Relaxed point defects in SnNb8O21 (P2/c)

Each is one defect in a periodic cell, named by the atoms that it adds and removes. Nearby atoms may have rearranged, and its site needn't be the most stable one. Unless it was free, the lattice is the bulk crystal's, which may come from another functional.

Sn in place of one O atom (Nb64O167Sn9, charge +4), loosely relaxed in r2SCAN:
240
Lattice="-0.3398 0 11.1555 -0.1699 -9.7872 5.5777 27.1644 0 -0.1131" pbc="T T T"
O 14.79 -0.383 0.44
Nb 16.427 -1.19 0.958
O 4.752 -0.24 1.242
O 22.284 -0.268 1.468
O 3.619 -2.805 1.737
Nb 10.66 -1.187 1.716
O 8.726 -2.108 1.83
O 25.761 -2.132 2.099
O 12.295 -0.382 2.23
O 20.889 -2.903 2.305
O 15.916 -2.217 2.416
O 24.573 -4.537 2.685
Nb 4.482 -1.311 2.721
Nb 22.576 -3.613 2.781
O 2.449 -0.471 2.867
O 11.075 -2.684 3.05
O 19.549 -5.166 3.101
O 19.545 -0.272 3.098
O 14.707 -4.522 3.226
O 6.154 -2.028 3.153
O 1.244 -2.796 3.386
Nb 25.272 -6.102 3.569
O 9.746 -5.243 3.555
O 18.274 -2.793 3.626
Nb 25.332 -1.199 3.608
O 9.738 -0.353 3.555
Nb 7.899 -6.142 3.716
Nb 16.347 -3.718 3.747
O 23.408 -2.079 3.71
Nb 7.887 -1.255 3.716
O 4.705 -4.656 3.973
Sn 13.464 -6.041 4.129
Sn 13.464 -1.147 4.126
Nb 1.822 -5.846 4.243
O -0.089 -0.502 4.165
O -0.085 -5.453 4.31
O 22.207 -4.631 4.269
O 3.492 -6.95 4.514
Nb 19.068 -6.157 4.546
Nb 10.581 -3.703 4.522
Nb 19.053 -1.261 4.543
O 8.635 -7.69 4.632
O 8.635 -2.799 4.629
O 3.512 -2.125 4.568
O 17.182 -5.243 4.695
Nb 1.605 -1.237 4.739
O 17.175 -0.347 4.695
O 25.7 -2.744 4.88
O 12.209 -4.521 5.02
O 25.743 -7.508 5.121
O 20.814 -6.888 5.08
O 20.793 -1.999 5.076
O 15.838 -7.577 5.199
O 7.362 -5.176 5.155
O 15.838 -2.684 5.203
O 7.368 -0.28 5.155
O 24.455 -0.372 5.447
Nb 4.328 -8.487 5.509
O 24.477 -5.241 5.501
Nb 4.366 -3.659 5.486
Nb 22.465 -1.246 5.542
O 2.291 -9.3 5.595
Nb 22.488 -6.153 5.572
O 2.316 -4.578 5.592
O 10.984 -7.112 5.843
O 10.987 -2.216 5.844
O 19.459 -9.518 5.885
O 19.462 -4.628 5.888
O 6.028 -2.921 5.947
O 6.01 -7.787 5.977
O 14.623 -5.275 6.017
O 14.623 -0.381 6.017
O 1.054 -2.199 6.191
O 9.643 -9.447 6.348
O 9.646 -4.555 6.346
Nb 25.1 -8.765 6.446
O 18.193 -7 6.412
Nb 25.137 -3.636 6.362
O 18.191 -2.106 6.413
Nb 7.768 -8.534 6.5
O 23.328 -7.704 6.525
Sn 0.058 -6.487 6.494
Nb 16.264 -6.075 6.531
Nb 7.781 -3.644 6.503
O 23.311 -2.794 6.502
Nb 16.265 -1.181 6.535
O 4.621 -5.181 6.782
O 4.644 -0.269 6.81
Sn 13.379 -8.648 6.926
O 26.924 -4.494 6.888
Sn 13.381 -3.756 6.928
O -0.207 -9.195 6.964
O 22.08 -0.272 7.045
O 22.086 -5.171 7.062
Nb 18.96 -8.539 7.33
O 3.318 -7.655 7.298
Nb 10.483 -6.082 7.311
Nb 18.976 -3.638 7.333
O 3.405 -2.808 7.345
Nb 10.485 -1.178 7.311
O 8.537 -7.002 7.415
O 8.543 -2.109 7.414
O 17.088 -9.443 7.483
O 17.089 -4.549 7.485
Nb 1.561 -3.615 7.534
Nb 1.611 -8.761 7.551
O 25.671 -6.963 7.676
O 25.664 -2.172 7.675
O 12.117 -5.273 7.812
O 12.122 -0.378 7.811
O 7.271 -9.521 7.941
O 20.696 -7.78 7.875
O 7.269 -4.629 7.941
O 20.706 -2.9 7.872
O 15.752 -7.11 7.989
O 15.749 -2.218 7.99
O 24.403 -9.379 8.266
Nb 4.235 -6.144 8.301
O 24.355 -4.515 8.276
Nb 4.265 -1.247 8.305
Nb 22.37 -8.495 8.353
O 2.219 -5.254 8.366
Nb 22.377 -3.644 8.38
O 2.264 -0.347 8.393
O 10.896 -7.581 8.63
O 10.895 -2.686 8.627
O 19.372 -5.166 8.677
O 19.375 -0.275 8.675
O 14.533 -9.412 8.805
O 5.908 -6.888 8.751
O 14.53 -4.522 8.805
O 5.936 -1.99 8.754
O 1.071 -7.617 8.89
O 1.023 -2.713 9.001
O 9.553 -5.25 9.134
Nb 25.113 -1.222 9.126
O 9.564 -0.352 9.135
O 18.102 -7.687 9.206
Nb 25.089 -6.025 9.249
O 18.099 -2.793 9.2
Nb 16.173 -8.605 9.324
O 23.225 -6.978 9.29
Nb 7.671 -6.16 9.284
Nb 16.172 -3.719 9.319
O 23.222 -2.092 9.289
Nb 7.689 -1.256 9.289
O 4.52 -4.595 9.541
O 4.549 -9.547 9.588
O 26.849 -5.378 9.647
Sn 13.29 -6.042 9.712
Sn 13.294 -1.147 9.711
O 26.831 -0.429 9.653
O 21.99 -9.508 9.835
O 21.979 -4.623 9.866
Nb 10.4 -8.608 10.1
O 3.319 -6.99 10.115
Nb 18.889 -6.158 10.122
Nb 10.394 -3.723 10.089
O 3.316 -2.045 10.132
Nb 18.864 -1.257 10.115
O 8.45 -7.691 10.2
O 8.46 -2.793 10.202
Nb 1.408 -1.031 10.165
Nb 1.438 -6.054 10.263
O 17.006 -5.242 10.274
O 17.003 -0.348 10.273
O 25.506 -7.623 10.481
O 25.514 -2.73 10.477
O 12.034 -9.417 10.595
O 12.03 -4.525 10.597
O 20.621 -6.895 10.67
O 7.193 -5.169 10.727
O 20.592 -2.02 10.677
O 7.187 -0.269 10.729
O 15.664 -7.575 10.782
O 15.666 -2.684 10.778
O 24.273 -5.255 11.044
Nb 4.162 -3.575 11.043
O 24.277 -0.399 11.002
Nb 4.154 -8.53 11.067
O 2.185 -4.492 11.14
Nb 22.266 -1.305 11.142
O 2.19 -9.459 11.201
Nb 22.303 -6.175 11.171
O 10.823 -7.11 11.413
O 10.821 -2.219 11.411
O 19.288 -9.518 11.466
O 5.843 -7.81 11.537
O 19.286 -4.626 11.468
O 5.86 -2.888 11.518
O 14.453 -5.273 11.594
O 0.974 -7.051 11.729
O 0.948 -2.003 11.732
O 9.477 -9.446 11.923
Nb 25.044 -8.619 11.938
O 9.476 -4.552 11.922
O 18.023 -6.999 11.995
Nb 25.053 -3.694 11.956
O 18.017 -2.106 11.997
Nb 7.594 -8.527 12.077
O 23.158 -7.7 12.097
Nb 16.096 -6.071 12.109
Nb 7.595 -3.633 12.074
O 23.141 -2.814 12.084
O 4.541 -5.165 12.296
Sn 13.213 -8.649 12.501
O -0.373 -4.407 12.542
Sn 13.21 -3.754 12.502
O -0.38 -9.317 12.559
O 21.926 -5.175 12.652
Nb 18.814 -8.527 12.913
O 3.268 -7.685 12.911
Nb 10.321 -6.074 12.875
Nb 18.808 -3.636 12.913
Nb 1.288 -3.49 12.895
Nb 1.314 -8.564 13.027
O 8.39 -7.002 12.983
O 16.926 -9.442 13.063
O 16.925 -4.547 13.064
O 25.445 -7.086 13.302
O 11.958 -5.275 13.387
O 7.112 -9.523 13.518
O 20.558 -7.8 13.454
O 7.11 -4.623 13.519
O 15.583 -7.108 13.567
O 24.191 -9.453 13.817
Nb 4.207 -6.18 13.766
O 2.15 -5.209 13.771
Nb 22.235 -8.545 13.937
O 10.731 -7.576 14.206
O 5.839 -6.925 14.293
O 14.366 -9.413 14.381
O 0.885 -7.618 14.554
O 17.942 -7.687 14.783
Nb 16.005 -8.602 14.893
O 23.116 -7.016 14.906
O 4.372 -9.495 15.182
O 21.829 -9.537 15.422
Nb 10.232 -8.606 15.672
O 11.865 -9.416 16.175

Sn in place of one O atom (Nb64O167Sn9, charge +3, atomic moments summing to 0.9 μB), loosely relaxed in r2SCAN:
240
Lattice="-0.3398 0 11.1555 -0.1699 -9.7872 5.5777 27.1644 0 -0.1131" pbc="T T T"
O 14.79 -0.384 0.442
Nb 16.429 -1.19 0.959
O 4.761 -0.241 1.24
O 22.285 -0.27 1.47
O 3.622 -2.806 1.746
Nb 10.657 -1.183 1.712
O 8.729 -2.105 1.83
O 25.755 -2.139 2.101
O 12.295 -0.381 2.231
O 20.888 -2.906 2.304
O 15.917 -2.217 2.417
O 24.557 -4.537 2.683
Nb 4.476 -1.313 2.714
Nb 22.581 -3.617 2.784
O 2.453 -0.469 2.865
O 11.077 -2.682 3.05
O 19.546 -5.166 3.103
O 19.543 -0.273 3.1
O 14.708 -4.522 3.228
O 6.158 -2.028 3.154
O 1.256 -2.783 3.394
Nb 25.281 -6.098 3.574
O 9.748 -5.241 3.554
O 18.274 -2.793 3.626
Nb 25.331 -1.2 3.613
O 9.74 -0.351 3.554
Nb 7.889 -6.144 3.709
Nb 16.349 -3.721 3.749
O 23.403 -2.081 3.709
Nb 7.88 -1.255 3.711
O 4.703 -4.651 3.97
Sn 13.461 -6.04 4.126
Sn 13.461 -1.145 4.124
Nb 1.826 -5.846 4.242
O -0.097 -0.496 4.17
O -0.093 -5.437 4.285
O 22.203 -4.63 4.271
O 3.504 -6.951 4.512
Nb 10.577 -3.705 4.517
Nb 19.056 -1.263 4.547
O 8.638 -7.687 4.632
Nb 19.075 -6.161 4.55
O 8.639 -2.796 4.629
O 3.518 -2.118 4.577
O 17.181 -5.245 4.697
Nb 1.601 -1.243 4.729
O 17.174 -0.348 4.696
O 25.692 -2.743 4.884
O 12.21 -4.518 5.02
O 25.74 -7.505 5.117
O 20.815 -6.888 5.079
O 20.79 -2.001 5.077
O 15.839 -7.578 5.2
O 7.366 -5.169 5.152
O 15.839 -2.685 5.204
O 7.373 -0.276 5.154
O 24.447 -0.376 5.45
Nb 4.325 -8.485 5.504
O 24.472 -5.242 5.5
Nb 4.361 -3.658 5.484
Nb 22.466 -1.246 5.547
O 2.304 -9.297 5.595
Nb 22.496 -6.153 5.577
O 2.324 -4.572 5.591
O 10.985 -7.11 5.843
O 10.988 -2.214 5.844
O 19.457 -9.519 5.887
O 19.459 -4.63 5.889
O 6.014 -7.78 5.981
O 14.624 -5.275 6.02
O 6.03 -2.916 5.951
O 14.624 -0.382 6.018
O 1.054 -2.2 6.192
O 9.646 -9.445 6.346
O 9.648 -4.554 6.345
O 18.193 -7.001 6.412
Nb 25.135 -3.635 6.372
O 18.19 -2.107 6.414
Nb 25.106 -8.764 6.452
Nb 7.759 -8.529 6.494
O 23.327 -7.705 6.526
Sn 0.058 -6.485 6.486
Nb 16.267 -6.074 6.532
Nb 7.774 -3.641 6.497
O 23.305 -2.798 6.499
Nb 16.267 -1.18 6.536
O 4.624 -5.181 6.78
O 4.648 -0.271 6.812
Sn 13.378 -8.648 6.923
O 26.922 -4.495 6.888
Sn 13.377 -3.757 6.925
O -0.203 -9.197 6.959
O 22.074 -0.274 7.047
O 22.083 -5.173 7.061
Nb 18.964 -8.538 7.333
O 3.323 -7.654 7.3
Nb 10.479 -6.079 7.306
Nb 18.983 -3.636 7.337
O 3.408 -2.809 7.347
Nb 10.481 -1.176 7.306
O 8.539 -7 7.415
O 8.545 -2.107 7.414
O 17.088 -9.445 7.485
Nb 1.618 -8.762 7.546
O 17.088 -4.55 7.487
Nb 1.56 -3.614 7.524
O 25.674 -6.963 7.671
O 25.652 -2.178 7.677
O 12.117 -5.274 7.813
O 12.122 -0.378 7.811
O 7.277 -9.52 7.939
O 20.695 -7.782 7.874
O 7.275 -4.629 7.939
O 20.706 -2.904 7.872
O 15.754 -7.111 7.989
O 15.749 -2.218 7.99
O 24.4 -9.379 8.27
Nb 4.228 -6.137 8.302
O 24.346 -4.517 8.281
Nb 4.257 -1.246 8.307
Nb 22.374 -8.495 8.357
O 2.223 -5.258 8.36
Nb 22.387 -3.645 8.39
O 2.282 -0.343 8.383
O 10.896 -7.579 8.63
O 10.896 -2.685 8.627
O 19.368 -5.167 8.678
O 19.372 -0.277 8.676
O 14.534 -9.412 8.806
O 5.91 -6.884 8.753
O 14.531 -4.522 8.806
O 5.941 -1.99 8.754
O 1.078 -7.615 8.883
O 1.033 -2.702 8.994
O 9.554 -5.248 9.133
Nb 25.125 -1.219 9.141
O 9.566 -0.35 9.134
O 18.101 -7.688 9.206
O 18.098 -2.795 9.2
Nb 16.174 -8.606 9.325
O 23.216 -6.98 9.287
Nb 7.664 -6.16 9.28
Nb 25.098 -6.027 9.26
Nb 16.173 -3.721 9.319
O 23.211 -2.09 9.292
Nb 7.682 -1.258 9.284
O 4.522 -4.586 9.534
O 4.552 -9.547 9.584
Sn 13.287 -6.041 9.709
O 26.849 -5.374 9.653
Sn 13.29 -1.145 9.709
O 26.826 -0.425 9.653
O 21.987 -9.51 9.836
O 21.971 -4.624 9.867
Nb 10.397 -8.608 10.097
O 3.328 -6.989 10.122
Nb 18.893 -6.161 10.125
Nb 10.391 -3.723 10.086
O 3.32 -2.043 10.141
Nb 18.867 -1.26 10.118
O 8.452 -7.688 10.2
O 8.463 -2.79 10.203
Nb 1.415 -1.034 10.162
Nb 1.445 -6.05 10.258
O 17.004 -5.243 10.276
O 17.002 -0.349 10.275
O 25.492 -7.622 10.489
O 25.496 -2.728 10.481
O 12.034 -9.414 10.595
O 12.031 -4.523 10.597
O 20.618 -6.898 10.668
O 7.195 -5.164 10.725
O 20.588 -2.021 10.678
O 7.192 -0.264 10.726
O 15.665 -7.577 10.783
O 15.667 -2.685 10.779
O 24.257 -5.257 11.048
Nb 4.158 -3.581 11.047
O 24.271 -0.395 11.007
Nb 4.148 -8.537 11.064
O 2.195 -4.491 11.134
Nb 22.269 -1.309 11.146
O 2.196 -9.457 11.197
Nb 22.307 -6.179 11.176
O 10.824 -7.108 11.413
O 10.822 -2.217 11.411
O 19.286 -9.52 11.468
O 5.844 -7.811 11.538
O 19.282 -4.628 11.469
O 5.863 -2.881 11.524
O 14.453 -5.274 11.596
O 0.984 -7.062 11.721
O 0.966 -2.024 11.723
O 9.478 -9.444 11.921
O 9.479 -4.551 11.92
Nb 25.043 -8.628 11.95
O 18.023 -7 11.996
Nb 25.056 -3.703 11.965
O 18.016 -2.107 11.997
Nb 7.587 -8.522 12.073
O 23.151 -7.704 12.097
Nb 16.097 -6.071 12.111
Nb 7.589 -3.627 12.069
O 23.131 -2.817 12.082
O 4.542 -5.163 12.295
O 26.779 -9.33 12.444
Sn 13.211 -8.651 12.499
O -0.377 -4.427 12.536
Sn 13.208 -3.756 12.499
O 21.917 -5.18 12.653
Nb 18.821 -8.525 12.917
O 3.274 -7.687 12.914
Nb 10.317 -6.071 12.871
Nb 18.812 -3.635 12.916
Nb 1.28 -3.506 12.897
Nb 1.309 -8.567 13.021
O 8.393 -7 12.982
O 16.925 -9.443 13.064
O 16.923 -4.548 13.065
O 25.437 -7.092 13.305
O 11.958 -5.275 13.388
O 7.117 -9.522 13.517
O 20.556 -7.802 13.455
O 7.118 -4.621 13.517
O 15.584 -7.108 13.568
O 24.179 -9.453 13.824
Nb 4.19 -6.179 13.767
O 2.162 -5.213 13.753
Nb 22.242 -8.545 13.947
O 10.732 -7.575 14.206
O 5.842 -6.918 14.287
O 14.367 -9.413 14.383
O 0.893 -7.609 14.549
O 17.942 -7.689 14.784
Nb 16.007 -8.604 14.894
O 23.11 -7.015 14.906
O 4.377 -9.496 15.179
O 21.823 -9.536 15.426
Nb 10.228 -8.607 15.667
O 11.865 -9.413 16.176

Sn in place of one Nb atom (Nb63O168Sn9, charge -1), relaxed in r2SCAN:
240
Lattice="-0.3398 0 11.1555 -0.1699 -9.7872 5.5777 27.1644 0 -0.1131" pbc="T T T"
O 14.793 -0.388 0.438
Nb 16.438 -1.174 0.939
O 4.827 -0.278 1.219
O 22.249 -0.276 1.454
Nb 10.635 -1.185 1.745
O 3.593 -2.81 1.769
O 8.702 -2.1 1.85
O 25.763 -2.17 2.099
O 12.293 -0.389 2.236
O 20.89 -2.905 2.269
O 15.928 -2.217 2.395
O 24.526 -4.533 2.649
Nb 4.391 -1.269 2.688
Nb 22.601 -3.624 2.775
O 2.465 -0.361 2.813
O 19.544 -5.161 3.094
O 11.044 -2.666 3.088
O 19.541 -0.267 3.089
O 14.698 -4.511 3.242
O 6.097 -1.99 3.195
O 1.23 -2.723 3.362
Nb 25.323 -6.074 3.564
O 9.733 -5.244 3.562
O 18.284 -2.789 3.616
Nb 25.323 -1.181 3.565
O 9.722 -0.348 3.57
Nb 7.823 -6.158 3.712
Nb 16.351 -3.72 3.726
O 23.4 -2.085 3.692
Nb 7.817 -1.262 3.716
O 4.741 -4.62 4.009
Sn 13.442 -6.03 4.134
Sn 13.445 -1.138 4.128
O -0.126 -5.353 4.182
O 22.164 -4.616 4.244
O -0.126 -0.461 4.182
Nb 19.083 -6.161 4.545
Nb 19.082 -1.264 4.542
O 8.62 -7.681 4.644
O 3.507 -6.981 4.559
Nb 10.538 -3.728 4.551
O 8.609 -2.788 4.629
O 3.509 -2.086 4.559
Nb 1.594 -6.07 4.69
O 17.175 -5.239 4.688
Nb 1.594 -1.179 4.689
O 17.177 -0.341 4.685
O 25.678 -7.618 4.887
O 25.679 -2.724 4.887
O 12.201 -4.513 5.025
O 20.803 -6.884 5.057
O 20.803 -1.988 5.055
O 15.846 -7.573 5.187
O 7.349 -5.171 5.162
O 15.856 -2.672 5.181
O 7.363 -0.266 5.172
O 24.442 -5.257 5.438
O 24.442 -0.363 5.438
Nb 4.311 -8.522 5.477
Nb 4.326 -3.621 5.481
O 2.381 -9.425 5.602
Nb 22.514 -6.16 5.563
O 2.384 -4.532 5.603
Nb 22.513 -1.268 5.563
O 11.058 -7.144 5.813
O 19.453 -9.517 5.88
O 19.453 -4.625 5.88
O 10.962 -2.201 5.871
O 6.018 -7.799 5.985
O 14.622 -5.272 6.019
O 6.031 -2.912 5.978
O 14.626 -0.374 6.02
O 1.143 -7.064 6.153
O 1.145 -2.168 6.154
O 9.638 -4.509 6.316
O 9.644 -9.45 6.367
Nb 25.232 -8.608 6.352
O 18.198 -6.996 6.404
Nb 25.236 -3.715 6.353
O 18.202 -2.101 6.405
Nb 7.736 -8.535 6.494
O 23.315 -7.701 6.482
Nb 16.264 -6.064 6.518
Nb 7.765 -3.642 6.506
O 23.316 -2.807 6.481
Nb 16.271 -1.177 6.519
O 4.659 -5.173 6.798
O 4.662 -0.275 6.797
O 26.947 -9.329 6.857
Sn 13.326 -8.652 6.879
Sn 13.307 -3.776 6.927
O 22.08 -5.17 7.032
O -0.211 -4.431 6.97
O 22.08 -0.277 7.032
Nb 18.999 -8.519 7.334
O 3.42 -7.703 7.347
Nb 19.003 -3.627 7.336
O 3.431 -2.811 7.348
Nb 10.46 -1.155 7.334
O 8.53 -7.006 7.431
Sn 10.397 -6.082 7.373
O 8.541 -2.102 7.43
O 17.088 -9.439 7.477
Nb 1.5 -8.607 7.475
O 17.093 -4.545 7.477
Nb 1.509 -3.711 7.473
O 25.593 -7.064 7.676
O 25.594 -2.171 7.677
O 20.721 -7.797 7.845
O 12.167 -5.271 7.841
O 20.724 -2.903 7.844
O 12.134 -0.389 7.818
O 7.272 -9.518 7.955
O 15.757 -7.106 7.976
O 7.295 -4.639 7.957
O 15.771 -2.21 7.98
O 24.356 -9.426 8.227
O 24.358 -4.533 8.226
Nb 4.214 -6.162 8.264
Nb 4.248 -1.276 8.27
Nb 22.431 -8.518 8.354
O 2.296 -5.256 8.391
Nb 22.434 -3.625 8.354
O 2.302 -0.362 8.392
O 10.947 -7.631 8.638
O 19.372 -5.161 8.669
O 10.892 -2.683 8.654
O 19.373 -0.267 8.67
O 14.529 -9.411 8.812
O 5.923 -6.896 8.774
O 14.543 -4.518 8.814
O 5.957 -1.975 8.763
O 1.058 -7.618 8.941
O 1.065 -2.725 8.939
Nb 25.154 -6.075 9.143
Nb 25.155 -1.181 9.143
O 18.113 -7.683 9.192
O 9.567 -5.253 9.159
O 18.121 -2.792 9.193
O 9.558 -0.342 9.152
Nb 16.173 -8.611 9.303
O 23.23 -6.978 9.27
Nb 7.63 -6.171 9.296
Nb 16.18 -3.721 9.305
O 23.231 -2.084 9.271
Nb 7.698 -1.247 9.292
O 4.572 -9.511 9.587
Sn 13.212 -6.038 9.609
O 4.577 -4.62 9.585
Sn 13.282 -1.158 9.681
O 21.994 -9.51 9.821
O -0.296 -5.354 9.76
O 21.995 -4.616 9.821
O -0.293 -0.462 9.759
Nb 10.382 -8.61 10.094
O 3.335 -6.981 10.137
Nb 18.913 -6.163 10.122
Nb 10.382 -3.718 10.108
O 3.345 -2.088 10.134
Nb 18.912 -1.266 10.121
O 8.454 -7.688 10.214
O 8.455 -2.798 10.223
Nb 1.421 -6.076 10.27
O 17.009 -5.242 10.268
Nb 1.428 -1.18 10.262
O 17.007 -0.343 10.264
O 25.509 -7.618 10.465
O 25.509 -2.724 10.466
O 12.027 -9.419 10.622
O 20.635 -6.884 10.632
O 12.033 -4.513 10.619
O 20.634 -1.988 10.634
O 7.194 -5.168 10.746
O 15.684 -7.576 10.769
O 15.684 -2.681 10.765
O 7.197 -0.275 10.752
O 24.272 -5.256 11.015
O 24.272 -0.363 11.015
Nb 4.141 -8.522 11.058
Nb 22.344 -6.161 11.141
Nb 4.144 -3.629 11.056
Nb 22.343 -1.266 11.141
O 2.211 -9.425 11.179
O 2.213 -4.532 11.179
O 10.811 -7.095 11.412
O 10.807 -2.226 11.444
O 19.286 -9.518 11.456
O 19.286 -4.624 11.456
O 5.849 -7.79 11.557
O 14.465 -5.255 11.625
O 5.851 -2.908 11.561
O 0.973 -7.064 11.733
O 0.978 -2.171 11.726
O 9.472 -9.435 11.943
Nb 25.066 -8.61 11.931
O 9.472 -4.555 11.937
Nb 25.063 -3.715 11.931
O 18.042 -6.995 11.984
O 18.032 -2.102 11.982
Nb 7.566 -8.519 12.083
O 23.146 -7.701 12.06
Nb 16.092 -6.067 12.088
Nb 7.574 -3.627 12.082
O 23.145 -2.807 12.06
O 4.489 -5.171 12.375
O -0.383 -9.327 12.549
Sn 13.192 -8.649 12.49
O -0.385 -4.433 12.548
Sn 13.191 -3.762 12.487
O 21.91 -5.17 12.609
Nb 18.832 -8.52 12.909
O 3.252 -7.702 12.926
Nb 10.302 -6.085 12.891
Nb 18.828 -3.63 12.91
O 8.369 -6.991 13
O 16.924 -9.44 13.052
Nb 1.338 -8.61 13.06
O 16.925 -4.548 13.06
Nb 1.334 -3.713 13.054
O 25.423 -7.064 13.254
O 20.554 -7.797 13.423
O 11.948 -5.271 13.398
O 7.101 -9.504 13.537
O 7.109 -4.624 13.533
O 15.591 -7.112 13.552
O 24.188 -9.427 13.804
Nb 4.055 -6.162 13.846
Nb 22.263 -8.518 13.931
O 2.124 -5.255 13.968
O 10.731 -7.595 14.181
O 5.762 -6.887 14.346
O 14.367 -9.414 14.386
O 0.89 -7.619 14.522
O 17.945 -7.685 14.771
O 23.061 -6.978 14.848
Nb 16.011 -8.607 14.882
O 4.406 -9.511 15.164
O 21.825 -9.51 15.399
Nb 10.253 -8.532 15.733
O 11.877 -9.45 16.169
